Relaxed point defects in CdS2Pb2F2 (P42/nmc)

Each is one defect in a periodic cell, named by the atoms that it adds and removes. Nearby atoms may have rearranged, and its site needn't be the most stable one. Unless it was free, the lattice is the bulk crystal's, which may come from another functional.

O in place of one F atom (Cd16F31OPb32S32, charge -1), loosely relaxed in r2SCAN:
112
Lattice="7.9264 7.9264 0 -7.9264 7.9264 0 0 0 18.513" pbc="T T T"
Cd 0 0.003 0.011
Cd -3.981 7.928 0.038
Cd 0 7.93 0.007
Cd 3.981 7.928 0.038
S 0.001 2.006 1.627
S -3.946 5.921 1.631
S 3.947 5.921 1.631
S 0 5.953 1.646
S -3.946 9.94 1.629
S 0 9.908 1.645
S 3.947 9.938 1.629
S 0.001 13.855 1.625
Pb -1.992 3.959 3.057
Pb 1.995 3.954 3.056
Pb -2.001 7.92 3.112
Pb 2.003 7.914 3.112
Pb -1.992 11.883 3.059
Pb 1.993 11.879 3.059
Pb -6.076 7.915 3.188
Pb 6.077 7.922 3.188
F -0.001 3.964 4.565
F 5.9 5.907 4.649
F -3.958 7.922 4.635
F 0 7.921 4.579
F 3.958 7.92 4.635
F -5.901 9.943 4.647
F 5.901 9.942 4.648
F -3.963 11.886 4.603
F 0.001 11.88 4.564
F 3.963 11.885 4.606
O 0.001 15.848 4.592
F -5.899 5.907 4.651
F -1.994 5.937 4.66
F 1.993 5.938 4.663
F -1.994 9.911 4.66
F 1.995 9.911 4.658
Pb 0.001 1.792 6.042
Pb -0.001 14.049 6.042
Pb -3.948 5.941 6.188
Pb 0 5.869 6.172
Pb 3.949 5.942 6.188
Pb -3.948 9.923 6.188
Pb 3.948 9.924 6.188
Pb 0.001 9.967 6.172
S -1.992 4.001 7.623
S 1.992 4.002 7.625
S -5.933 7.922 7.629
S -1.98 7.924 7.611
S 1.98 7.922 7.611
S 5.934 7.922 7.63
S -1.991 11.84 7.624
S 1.992 11.841 7.624
Cd -1.96 2.006 9.232
Cd 1.96 2.007 9.231
Cd -1.961 13.837 9.231
Cd 1.961 13.838 9.231
Cd -1.992 5.962 9.268
Cd 1.992 5.962 9.269
Cd -1.991 9.884 9.27
Cd 1.993 9.883 9.27
S 0.001 1.993 10.906
S -3.984 5.946 10.913
S 3.984 5.944 10.912
S 0 5.955 10.919
S -3.985 9.904 10.913
S 0.001 9.892 10.92
S 3.986 9.904 10.913
S 0.001 13.855 10.905
Pb -1.984 3.963 12.339
Pb 1.984 3.964 12.339
Pb -5.941 7.926 12.32
Pb -1.982 7.925 12.341
Pb 1.982 7.926 12.341
Pb 5.94 7.926 12.32
Pb -1.983 11.89 12.34
Pb 1.984 11.889 12.34
F 0 0.001 13.898
F -1.981 1.982 13.861
F 1.981 1.982 13.86
F -3.963 3.964 13.905
F 0 3.967 13.902
F 3.963 3.965 13.904
F -1.985 5.951 13.869
F 1.985 5.95 13.87
F -3.972 7.928 13.905
F 0 7.927 13.896
F 3.973 7.927 13.905
F -1.984 9.902 13.868
F 1.985 9.901 13.869
F 0.001 11.887 13.901
F -1.981 13.869 13.861
F 1.981 13.869 13.86
Pb 0 1.98 15.428
Pb 0 5.946 15.437
Pb -3.965 5.95 15.439
Pb 3.965 5.951 15.438
Pb -3.964 9.903 15.438
Pb 0 9.908 15.437
Pb 3.965 9.903 15.438
Pb 0 13.874 15.43
S -1.974 3.964 16.839
S 1.975 3.964 16.839
S -1.974 11.892 16.839
S 1.975 11.892 16.84
S -5.942 7.929 16.867
S -1.99 7.931 16.869
S 1.99 7.929 16.869
S 5.942 7.928 16.867
Cd -3.963 3.968 18.493
Cd 0.001 3.987 18.505
Cd 3.964 3.969 18.493
Cd 0.001 11.875 18.504
